Relaxed structures from a DFT study of PhSH adsorbed on TiN(111), with a full layer of NH in the places of the next N

They can include metastable forms and reference structures, such as a clean host or a free molecule. Learned potentials proposed many of the starting structures, and made any amorphous part.

A slab (C6H18N48O12STi48), relaxed in r2SCAN+rVV10 with the first 48 atoms held:
133
Lattice="10.3475 0 0 -5.1737 8.9612 0 0 0 31" pbc="T T F"
O 1.725 0 5
O 6.898 0 5
O -0.862 1.494 5
O 4.311 1.494 5
O 1.725 2.987 5
O 6.898 2.987 5
O -0.862 4.481 5
O 4.311 4.481 5
O -3.449 5.974 5
O 1.725 5.974 5
O -0.862 7.468 5
O 4.311 7.468 5
Ti 3.449 0 5.95
Ti 8.623 0 5.95
Ti 0.862 1.494 5.95
Ti 6.036 1.494 5.95
Ti -1.725 2.987 5.95
Ti 3.449 2.987 5.95
Ti 0.862 4.481 5.95
Ti 6.036 4.481 5.95
Ti -1.725 5.974 5.95
Ti 3.449 5.974 5.95
Ti -4.311 7.468 5.95
Ti 0.862 7.468 5.95
N 0 0 7.17
N 5.174 0 7.17
N 2.587 1.494 7.17
N 7.761 1.494 7.17
N 0 2.987 7.17
N 5.174 2.987 7.17
N -2.587 4.481 7.17
N 2.587 4.481 7.17
N 0 5.974 7.17
N 5.174 5.974 7.17
N -2.587 7.468 7.17
N 2.587 7.468 7.17
Ti 1.725 0 8.389
Ti 6.898 0 8.389
Ti -0.862 1.494 8.389
Ti 4.311 1.494 8.389
Ti 1.725 2.987 8.389
Ti 6.898 2.987 8.389
Ti -0.862 4.481 8.389
Ti 4.311 4.481 8.389
Ti -3.449 5.974 8.389
Ti 1.725 5.974 8.389
Ti -0.862 7.468 8.389
Ti 4.311 7.468 8.389
N 3.449 0.001 9.612
N 8.624 0 9.611
N 0.863 1.494 9.612
N 6.036 1.493 9.61
N -1.724 2.987 9.61
N 3.449 2.987 9.611
N 0.862 4.481 9.61
N 6.037 4.481 9.61
N -1.725 5.975 9.611
N 3.449 5.975 9.61
N -4.311 7.469 9.611
N 0.861 7.468 9.61
Ti 0.004 0.002 10.84
Ti 5.178 0.001 10.836
Ti 2.587 1.494 10.841
Ti 7.761 1.495 10.833
Ti -0.001 2.991 10.837
Ti 5.175 2.987 10.831
Ti -2.585 4.479 10.832
Ti 2.586 4.481 10.831
Ti 0.001 5.975 10.833
Ti 5.173 5.974 10.833
Ti -2.587 7.472 10.84
Ti 2.584 7.469 10.832
N 4.312 4.481 12.045
N -3.45 5.976 12.048
N 4.313 7.468 12.048
N 1.725 0.001 12.063
N 6.896 0.001 12.052
N -0.862 1.496 12.051
N 4.313 1.493 12.052
N 1.723 2.988 12.052
N 6.899 2.986 12.05
N -0.861 4.48 12.052
N 1.724 5.975 12.051
N -0.86 7.47 12.051
Ti 3.449 0.005 13.294
Ti 8.615 0.003 13.271
Ti 0.866 1.496 13.295
Ti 6.033 1.499 13.288
Ti -1.72 2.986 13.289
Ti 3.457 3 13.272
Ti 0.868 4.481 13.288
Ti 6.041 4.487 13.277
Ti -1.718 5.969 13.271
Ti 3.452 5.982 13.278
Ti -4.309 7.472 13.3
Ti 0.86 7.471 13.289
N 5.173 5.974 14.343
N 5.172 0.001 14.363
N 2.59 1.499 14.36
N 7.761 1.493 14.357
N 0.001 2.986 14.363
N 5.173 2.992 14.355
N -2.587 4.482 14.352
N 2.592 4.483 14.355
N -0.001 5.974 14.357
N -2.584 7.46 14.354
N 2.588 7.469 14.352
N 5.166 8.96 14.355
H 10.205 0.009 15.36
H 7.751 1.478 15.372
H 2.663 1.623 15.364
H -0.002 2.971 15.378
H 5.175 3.018 15.369
H 2.612 4.497 15.369
H 7.731 4.482 15.367
H 5.156 5.943 15.356
H -0.008 5.959 15.372
H -2.509 7.355 15.361
H 2.602 7.443 15.366
H -0.015 8.951 15.377
H -3.473 8.94 16.213
H -2.642 6.077 17.633
C 6.622 6.072 17.647
C 4.538 7.285 17.642
C 5.932 7.284 17.608
H 4.007 8.23 17.626
S -3.516 8.826 17.563
H 6.463 3.934 17.726
C 4.53 4.875 17.723
C 5.92 4.873 17.701
H 2.757 6.091 17.718
C 3.841 6.083 17.696
H 3.985 3.939 17.767

A slab (C6H18N48O12STi48), relaxed in r2SCAN+rVV10 with the first 48 atoms held:
133
Lattice="10.3475 0 0 -5.1737 8.9612 0 0 0 31" pbc="T T F"
O 1.725 0 5
O 6.898 0 5
O -0.862 1.494 5
O 4.311 1.494 5
O 1.725 2.987 5
O 6.898 2.987 5
O -0.862 4.481 5
O 4.311 4.481 5
O -3.449 5.974 5
O 1.725 5.974 5
O -0.862 7.468 5
O 4.311 7.468 5
Ti 3.449 0 5.95
Ti 8.623 0 5.95
Ti 0.862 1.494 5.95
Ti 6.036 1.494 5.95
Ti -1.725 2.987 5.95
Ti 3.449 2.987 5.95
Ti 0.862 4.481 5.95
Ti 6.036 4.481 5.95
Ti -1.725 5.974 5.95
Ti 3.449 5.974 5.95
Ti -4.311 7.468 5.95
Ti 0.862 7.468 5.95
N 0 0 7.17
N 5.174 0 7.17
N 2.587 1.494 7.17
N 7.761 1.494 7.17
N 0 2.987 7.17
N 5.174 2.987 7.17
N -2.587 4.481 7.17
N 2.587 4.481 7.17
N 0 5.974 7.17
N 5.174 5.974 7.17
N -2.587 7.468 7.17
N 2.587 7.468 7.17
Ti 1.725 0 8.389
Ti 6.898 0 8.389
Ti -0.862 1.494 8.389
Ti 4.311 1.494 8.389
Ti 1.725 2.987 8.389
Ti 6.898 2.987 8.389
Ti -0.862 4.481 8.389
Ti 4.311 4.481 8.389
Ti -3.449 5.974 8.389
Ti 1.725 5.974 8.389
Ti -0.862 7.468 8.389
Ti 4.311 7.468 8.389
N 3.449 0.001 9.612
N 8.624 0 9.611
N 0.863 1.494 9.612
N 6.036 1.493 9.611
N -1.724 2.986 9.61
N 3.449 2.987 9.611
N 0.862 4.481 9.61
N 6.036 4.481 9.609
N -1.725 5.975 9.611
N 3.449 5.975 9.61
N -4.311 7.469 9.611
N 0.862 7.469 9.611
Ti 0.004 0.001 10.84
Ti 5.176 0.001 10.838
Ti 2.588 1.493 10.841
Ti 7.761 1.494 10.834
Ti -0.001 2.993 10.835
Ti 5.174 2.988 10.833
Ti -2.586 4.479 10.831
Ti 2.586 4.481 10.831
Ti 0.001 5.975 10.834
Ti 5.174 5.973 10.833
Ti -2.586 7.472 10.84
Ti 2.585 7.47 10.832
N 4.312 4.481 12.046
N -3.451 5.975 12.047
N 4.312 7.468 12.049
N 1.726 -0.001 12.063
N 6.897 0.001 12.053
N -0.863 1.496 12.05
N 4.312 1.492 12.055
N 1.724 2.989 12.051
N 6.899 2.987 12.051
N -0.861 4.48 12.051
N 1.723 5.975 12.051
N -0.861 7.471 12.053
Ti 3.447 0.005 13.305
Ti 8.616 0.003 13.279
Ti 0.864 1.496 13.286
Ti 6.033 1.499 13.288
Ti -1.72 2.988 13.287
Ti 3.456 2.999 13.273
Ti 0.869 4.481 13.289
Ti 6.042 4.487 13.28
Ti -1.718 5.969 13.266
Ti 3.453 5.981 13.277
Ti -4.312 7.473 13.299
Ti 0.86 7.47 13.29
N 10.336 0 14.348
N 5.173 5.974 14.345
N 5.173 0 14.365
N 2.587 1.501 14.36
N 7.761 1.494 14.358
N 0.001 2.986 14.361
N 5.173 2.993 14.355
N -2.586 4.484 14.352
N 2.591 4.482 14.355
N -0.002 5.974 14.357
N -2.589 7.463 14.362
N 2.587 7.468 14.354
H 10.277 0.031 15.361
H 7.759 1.48 15.372
H 2.625 1.629 15.366
H 0 2.961 15.376
H 5.173 3.018 15.37
H 2.614 4.499 15.37
H 7.737 4.477 15.366
H 5.152 5.946 15.358
H -0.005 5.953 15.371
H -2.515 7.28 15.357
H 2.61 7.439 15.368
H 0.001 8.953 15.38
H -3.291 8.836 16.286
C 6.63 6.146 17.62
H -2.637 6.223 17.58
C 5.858 7.308 17.622
S -3.722 8.916 17.567
H 6.621 4.002 17.665
C 6.014 4.901 17.676
C 4.469 7.213 17.707
H 3.873 8.118 17.707
H 4.153 3.834 17.807
C 4.629 4.807 17.757
H 2.779 5.899 17.843
C 3.859 5.965 17.779

A slab (C6H18N48O12STi48), relaxed in r2SCAN+rVV10 with the first 48 atoms held:
133
Lattice="10.3475 0 0 -5.1737 8.9612 0 0 0 31" pbc="T T F"
O 1.725 0 5
O 6.898 0 5
O -0.862 1.494 5
O 4.311 1.494 5
O 1.725 2.987 5
O 6.898 2.987 5
O -0.862 4.481 5
O 4.311 4.481 5
O -3.449 5.974 5
O 1.725 5.974 5
O -0.862 7.468 5
O 4.311 7.468 5
Ti 3.449 0 5.95
Ti 8.623 0 5.95
Ti 0.862 1.494 5.95
Ti 6.036 1.494 5.95
Ti -1.725 2.987 5.95
Ti 3.449 2.987 5.95
Ti 0.862 4.481 5.95
Ti 6.036 4.481 5.95
Ti -1.725 5.974 5.95
Ti 3.449 5.974 5.95
Ti -4.311 7.468 5.95
Ti 0.862 7.468 5.95
N 0 0 7.17
N 5.174 0 7.17
N 2.587 1.494 7.17
N 7.761 1.494 7.17
N 0 2.987 7.17
N 5.174 2.987 7.17
N -2.587 4.481 7.17
N 2.587 4.481 7.17
N 0 5.974 7.17
N 5.174 5.974 7.17
N -2.587 7.468 7.17
N 2.587 7.468 7.17
Ti 1.725 0 8.389
Ti 6.898 0 8.389
Ti -0.862 1.494 8.389
Ti 4.311 1.494 8.389
Ti 1.725 2.987 8.389
Ti 6.898 2.987 8.389
Ti -0.862 4.481 8.389
Ti 4.311 4.481 8.389
Ti -3.449 5.974 8.389
Ti 1.725 5.974 8.389
Ti -0.862 7.468 8.389
Ti 4.311 7.468 8.389
N 3.449 -0.001 9.611
N 8.623 0 9.611
N 0.862 1.493 9.611
N 6.036 1.494 9.61
N -1.725 2.988 9.61
N 3.449 2.987 9.609
N 0.863 4.481 9.61
N 6.036 4.482 9.611
N -1.725 5.974 9.611
N 3.45 5.975 9.611
N -4.312 7.468 9.612
N 0.863 7.467 9.61
Ti 5.177 0 10.832
Ti 2.587 1.495 10.834
Ti 7.76 1.497 10.834
Ti -0.002 2.99 10.832
Ti 5.173 2.988 10.832
Ti -2.587 4.48 10.837
Ti 2.587 4.48 10.832
Ti 0.003 5.975 10.834
Ti 5.175 5.977 10.84
Ti -2.589 7.468 10.838
Ti 2.587 7.468 10.838
Ti -5.173 8.959 10.838
N -0.864 1.496 12.048
N 4.313 1.495 12.047
N 1.725 2.989 12.047
N 4.311 4.481 12.049
N -0.86 7.468 12.048
N 6.897 0 12.052
N 6.899 2.987 12.052
N -0.862 4.48 12.052
N -3.452 5.977 12.057
N 1.724 5.975 12.053
N 4.315 7.467 12.057
N -3.451 8.958 12.055
Ti 3.45 0.008 13.276
Ti 8.621 0.002 13.276
Ti 0.87 1.499 13.275
Ti 6.038 1.498 13.283
Ti -1.719 2.987 13.292
Ti 3.454 2.994 13.283
Ti 0.865 4.484 13.283
Ti 6.043 4.482 13.281
Ti -1.722 5.973 13.276
Ti 3.448 5.981 13.281
Ti -4.309 7.472 13.317
Ti 0.86 7.472 13.292
N 2.59 1.498 14.338
N -0.002 0.009 14.358
N 5.17 0.002 14.356
N 7.763 1.492 14.358
N 0.003 2.985 14.356
N 5.173 2.989 14.356
N -2.584 4.48 14.355
N 2.589 4.481 14.356
N -0.002 5.976 14.358
N 5.172 5.971 14.367
N -2.579 7.47 14.357
N 2.585 7.47 14.355
H 5.139 0.01 15.37
H 10.258 0.111 15.364
H 2.583 1.488 15.351
H 7.746 1.479 15.372
H 0.024 2.964 15.37
H 5.144 2.961 15.37
H 2.581 4.443 15.37
H 7.752 4.488 15.37
H 5.104 5.845 15.371
H -0.008 5.955 15.372
H -2.462 7.442 15.365
H 2.596 7.465 15.37
H -4.31 7.528 16.279
C 1.863 0.218 17.637
H 0.09 1.425 17.648
S -4.206 7.634 17.626
C 3.257 0.218 17.67
C 1.174 1.43 17.66
C 3.954 1.421 17.709
H 5.038 1.413 17.731
C 1.875 2.631 17.697
C 3.265 2.629 17.721
H 1.332 3.569 17.71
H -1.385 8.235 17.664
H 3.81 3.566 17.754

A slab (C6H18N48O12STi48), relaxed in r2SCAN+rVV10 with the first 48 atoms held:
133
Lattice="10.3475 0 0 -5.1737 8.9612 0 0 0 31" pbc="T T F"
O 1.725 0 5
O 6.898 0 5
O -0.862 1.494 5
O 4.311 1.494 5
O 1.725 2.987 5
O 6.898 2.987 5
O -0.862 4.481 5
O 4.311 4.481 5
O -3.449 5.974 5
O 1.725 5.974 5
O -0.862 7.468 5
O 4.311 7.468 5
Ti 3.449 0 5.95
Ti 8.623 0 5.95
Ti 0.862 1.494 5.95
Ti 6.036 1.494 5.95
Ti -1.725 2.987 5.95
Ti 3.449 2.987 5.95
Ti 0.862 4.481 5.95
Ti 6.036 4.481 5.95
Ti -1.725 5.974 5.95
Ti 3.449 5.974 5.95
Ti -4.311 7.468 5.95
Ti 0.862 7.468 5.95
N 0 0 7.17
N 5.174 0 7.17
N 2.587 1.494 7.17
N 7.761 1.494 7.17
N 0 2.987 7.17
N 5.174 2.987 7.17
N -2.587 4.481 7.17
N 2.587 4.481 7.17
N 0 5.974 7.17
N 5.174 5.974 7.17
N -2.587 7.468 7.17
N 2.587 7.468 7.17
Ti 1.725 0 8.389
Ti 6.898 0 8.389
Ti -0.862 1.494 8.389
Ti 4.311 1.494 8.389
Ti 1.725 2.987 8.389
Ti 6.898 2.987 8.389
Ti -0.862 4.481 8.389
Ti 4.311 4.481 8.389
Ti -3.449 5.974 8.389
Ti 1.725 5.974 8.389
Ti -0.862 7.468 8.389
Ti 4.311 7.468 8.389
N 3.449 -0.001 9.611
N 8.623 0.001 9.609
N 0.863 1.493 9.61
N 6.036 1.495 9.611
N -1.725 2.988 9.611
N 3.45 2.987 9.611
N 0.863 4.48 9.609
N 6.036 4.481 9.612
N -1.726 5.974 9.611
N 3.45 5.974 9.61
N -4.312 7.467 9.612
N 0.862 7.468 9.61
Ti -0.002 0.004 10.835
Ti 5.174 0.003 10.833
Ti 2.588 1.494 10.834
Ti 7.761 1.492 10.833
Ti 0.002 2.986 10.83
Ti 5.174 2.986 10.839
Ti 2.587 4.481 10.832
Ti 7.758 4.483 10.84
Ti 0.002 5.974 10.832
Ti 5.175 5.973 10.841
Ti -2.588 7.466 10.841
Ti 2.589 7.47 10.831
N -0.862 4.482 12.047
N 1.725 5.974 12.045
N -0.863 7.467 12.049
N 1.724 0.001 12.05
N 6.9 0.001 12.051
N -0.861 1.492 12.051
N 4.312 1.495 12.053
N 1.726 2.986 12.051
N 6.896 2.987 12.052
N 4.313 4.479 12.054
N -3.449 5.972 12.063
N 4.311 7.47 12.051
Ti 3.457 0.011 13.278
Ti 0.866 1.493 13.287
Ti 6.042 1.5 13.289
Ti -1.717 2.982 13.265
Ti 3.452 2.995 13.288
Ti 0.86 4.482 13.278
Ti 6.04 4.489 13.304
Ti -1.722 5.981 13.299
Ti 3.442 5.977 13.273
Ti -4.308 7.471 13.287
Ti 0.861 7.471 13.276
Ti 3.452 8.959 13.289
N 0.002 5.974 14.344
N -2.58 7.478 14.349
N 5.176 0 14.354
N 2.587 1.494 14.358
N 7.763 1.496 14.357
N -0.002 2.989 14.351
N 5.176 2.989 14.364
N -2.581 4.479 14.36
N 2.584 4.484 14.354
N 5.17 5.977 14.361
N 2.585 7.465 14.355
N -5.172 8.96 14.361
H 2.584 1.48 15.372
H 7.767 1.479 15.371
H -0.002 2.998 15.365
H 5.168 2.977 15.379
H -2.479 4.311 15.355
H 2.543 4.487 15.368
H 0.022 5.967 15.357
H 5.022 5.996 15.364
H 2.543 7.442 15.369
H -2.587 7.54 15.362
H 0 8.919 15.367
H 5.179 8.94 15.376
H 6.932 5.779 16.259
H -1.478 3.836 17.578
C -0.871 4.733 17.613
C -1.492 5.983 17.612
S -3.269 6.119 17.562
H 0.991 3.67 17.659
C 0.515 4.645 17.666
C 1.29 5.798 17.738
C -0.715 7.138 17.689
H -1.202 8.106 17.688
H 2.37 5.728 17.786
C 0.671 7.043 17.755
H 1.268 7.947 17.812

A slab (C6H18N48O12STi48), relaxed in rev-vdW-DF2 with the first 48 atoms held:
133
Lattice="10.362 0 0 -5.181 8.9737 0 0 0 31.0434" pbc="T T F"
O 1.727 0 5.007
O 6.908 0 5.007
O -0.863 1.496 5.007
O 4.317 1.496 5.007
O 1.727 2.991 5.007
O 6.908 2.991 5.007
O -0.863 4.487 5.007
O 4.317 4.487 5.007
O -3.454 5.982 5.007
O 1.727 5.982 5.007
O -0.863 7.479 5.007
O 4.317 7.479 5.007
Ti 3.454 0 5.958
Ti 8.635 0 5.958
Ti 0.863 1.496 5.958
Ti 6.045 1.496 5.958
Ti -1.727 2.991 5.958
Ti 3.454 2.991 5.958
Ti 0.863 4.487 5.958
Ti 6.045 4.487 5.958
Ti -1.727 5.982 5.958
Ti 3.454 5.982 5.958
Ti -4.317 7.479 5.958
Ti 0.863 7.479 5.958
N 0 0 7.18
N 5.181 0 7.18
N 2.591 1.496 7.18
N 7.772 1.496 7.18
N 0 2.991 7.18
N 5.181 2.991 7.18
N -2.591 4.487 7.18
N 2.591 4.487 7.18
N 0 5.982 7.18
N 5.181 5.982 7.18
N -2.591 7.479 7.18
N 2.591 7.479 7.18
Ti 1.727 0 8.401
Ti 6.908 0 8.401
Ti -0.863 1.496 8.401
Ti 4.317 1.496 8.401
Ti 1.727 2.991 8.401
Ti 6.908 2.991 8.401
Ti -0.863 4.487 8.401
Ti 4.317 4.487 8.401
Ti -3.454 5.982 8.401
Ti 1.727 5.982 8.401
Ti -0.863 7.479 8.401
Ti 4.317 7.479 8.401
N 3.454 0 9.624
N 8.636 0.001 9.623
N 0.865 1.495 9.623
N 6.044 1.497 9.624
N -1.727 2.992 9.623
N 3.455 2.992 9.624
N 0.864 4.487 9.622
N 6.044 4.488 9.625
N -1.728 5.983 9.624
N 3.455 5.983 9.624
N -4.317 7.478 9.625
N 0.864 7.479 9.623
Ti 5.182 0.003 10.85
Ti 2.592 1.497 10.85
Ti 7.772 1.495 10.849
Ti 0.003 2.991 10.845
Ti 2.59 4.488 10.848
Ti 0.004 5.985 10.847
Ti 2.591 7.482 10.847
Ti -0.001 0.003 10.851
Ti 5.181 2.992 10.854
Ti 7.768 4.489 10.854
Ti 5.182 5.983 10.856
Ti -2.591 7.478 10.855
N 1.727 0.001 12.067
N 6.909 0.001 12.068
N -0.862 1.494 12.066
N 4.318 1.498 12.069
N 1.728 2.991 12.066
N 6.905 2.993 12.069
N -0.862 4.489 12.06
N 4.32 4.486 12.07
N 1.726 5.984 12.063
N 6.907 5.981 12.077
N -0.862 7.479 12.066
N 4.318 7.48 12.066
Ti 3.459 0.009 13.297
Ti 0.866 1.497 13.301
Ti 6.05 1.502 13.302
Ti -1.72 2.986 13.282
Ti 3.455 2.999 13.303
Ti 0.861 4.488 13.292
Ti 6.051 4.494 13.325
Ti -1.725 5.989 13.304
Ti 3.446 5.985 13.285
Ti -4.313 7.481 13.306
Ti 0.861 7.48 13.297
Ti 3.456 8.972 13.301
N 0.001 -0.001 14.387
N 5.182 0.001 14.383
N 2.591 1.498 14.384
N 7.775 1.498 14.382
N -0.001 2.994 14.371
N 5.182 2.993 14.391
N -2.583 4.487 14.381
N 2.589 4.49 14.379
N 0 5.979 14.376
N 5.177 5.986 14.389
N -2.584 7.488 14.373
N 2.59 7.475 14.383
H 2.585 1.482 15.408
H 7.781 1.487 15.406
H 0 3.016 15.395
H 5.164 2.974 15.415
H -2.446 4.37 15.388
H 2.546 4.488 15.402
H 0.006 5.965 15.399
H 5.011 6.003 15.398
H -2.584 7.5 15.398
H 2.57 7.465 15.406
H -5.176 8.965 15.411
H -0.006 8.963 15.407
H 6.755 5.718 16.469
H 7.924 3.446 17.69
C -1.534 4.056 17.745
S -3.229 6.265 17.659
H -0.205 2.361 17.811
C -0.279 3.451 17.821
C -1.639 5.454 17.75
C 0.876 4.23 17.927
C -0.482 6.234 17.859
H -0.566 7.323 17.852
H 1.855 3.753 17.992
C 0.77 5.621 17.954
H 1.667 6.238 18.035

A slab (C6H18N48O12STi48), relaxed in vdW-DF2 with the first 48 atoms held:
133
Lattice="10.6041 0 0 -5.3021 9.1834 0 0 0 31.7688" pbc="T T F"
O 1.768 0 5.124
O 7.069 0 5.124
O -0.883 1.531 5.124
O 4.418 1.531 5.124
O 1.768 3.061 5.124
O 7.069 3.061 5.124
O -0.883 4.592 5.124
O 4.418 4.592 5.124
O -3.535 6.122 5.124
O 1.768 6.122 5.124
O -0.883 7.653 5.124
O 4.418 7.653 5.124
Ti 3.534 0 6.098
Ti 8.837 0 6.098
Ti 0.883 1.531 6.098
Ti 6.186 1.531 6.098
Ti -1.768 3.061 6.098
Ti 3.534 3.061 6.098
Ti 0.883 4.592 6.098
Ti 6.186 4.592 6.098
Ti -1.768 6.122 6.098
Ti 3.534 6.122 6.098
Ti -4.418 7.653 6.098
Ti 0.883 7.653 6.098
N 0 0 7.348
N 5.302 0 7.348
N 2.651 1.531 7.348
N 7.953 1.531 7.348
N 0 3.061 7.348
N 5.302 3.061 7.348
N -2.651 4.592 7.348
N 2.651 4.592 7.348
N 0 6.122 7.348
N 5.302 6.122 7.348
N -2.651 7.653 7.348
N 2.651 7.653 7.348
Ti 1.768 0 8.597
Ti 7.069 0 8.597
Ti -0.883 1.531 8.597
Ti 4.418 1.531 8.597
Ti 1.768 3.061 8.597
Ti 7.069 3.061 8.597
Ti -0.883 4.592 8.597
Ti 4.418 4.592 8.597
Ti -3.535 6.122 8.597
Ti 1.768 6.122 8.597
Ti -0.883 7.653 8.597
Ti 4.418 7.653 8.597
N 3.534 0.001 9.847
N 8.837 0.001 9.847
N 0.884 1.531 9.848
N 6.186 1.532 9.847
N -1.767 3.062 9.848
N 3.535 3.061 9.848
N 0.884 4.592 9.847
N 6.186 4.592 9.848
N -1.768 6.122 9.847
N 3.535 6.122 9.847
N -4.419 7.653 9.848
N 0.883 7.653 9.847
Ti 0 0.003 11.104
Ti 5.302 0.004 11.101
Ti 2.652 1.533 11.104
Ti 7.954 1.533 11.104
Ti 0.001 3.062 11.104
Ti 5.303 3.063 11.104
Ti -2.651 4.592 11.104
Ti 2.653 4.592 11.103
Ti 0 6.122 11.101
Ti 5.303 6.123 11.104
Ti -2.651 7.654 11.103
Ti 2.653 7.655 11.1
N 1.767 0.001 12.346
N 7.07 0.002 12.344
N -0.884 1.531 12.347
N 4.418 1.531 12.347
N 1.767 3.062 12.347
N 7.069 3.061 12.348
N -0.884 4.592 12.346
N 4.418 4.592 12.347
N -3.535 6.122 12.347
N 1.768 6.122 12.342
N -0.884 7.654 12.342
N 4.419 7.654 12.346
Ti 3.536 0.003 13.616
Ti 8.838 0.003 13.616
Ti 0.885 1.534 13.615
Ti 6.187 1.534 13.617
Ti -1.765 3.064 13.614
Ti 3.536 3.064 13.617
Ti 0.885 4.595 13.613
Ti 6.186 4.596 13.615
Ti -1.766 6.127 13.616
Ti 3.536 6.126 13.615
Ti -4.416 7.657 13.617
Ti 0.885 7.657 13.605
N -0.001 0 14.697
N 2.651 1.531 14.697
N 7.952 1.53 14.698
N 0 3.063 14.698
N 5.302 3.062 14.699
N -2.65 4.593 14.698
N 2.65 4.595 14.696
N 0 6.125 14.685
N 5.301 6.124 14.698
N -2.65 7.655 14.689
N 2.649 7.654 14.685
N 0 9.182 14.69
H 2.647 1.517 15.717
H 7.951 1.52 15.718
H 0.003 3.055 15.718
H 5.298 3.056 15.718
H 2.641 4.599 15.715
H 7.943 4.579 15.718
H 0.023 6.134 15.702
H 5.296 6.125 15.717
H -2.645 7.645 15.71
H 2.628 7.647 15.703
H -5.299 9.176 15.717
H 0.009 9.152 15.708
H -2.23 5.653 17.856
H 0.076 4.952 18.241
H 2.523 5.278 18.198
C 1.871 6.143 18.232
H 3.489 7.572 18.246
H 4.818 0.044 18.313
H 7.271 0.36 18.304
C 0.485 5.956 18.251
S -2.162 6.91 18.344
C -0.372 7.069 18.285
C 2.415 7.433 18.259
C 0.172 8.364 18.302
C 1.56 8.54 18.296
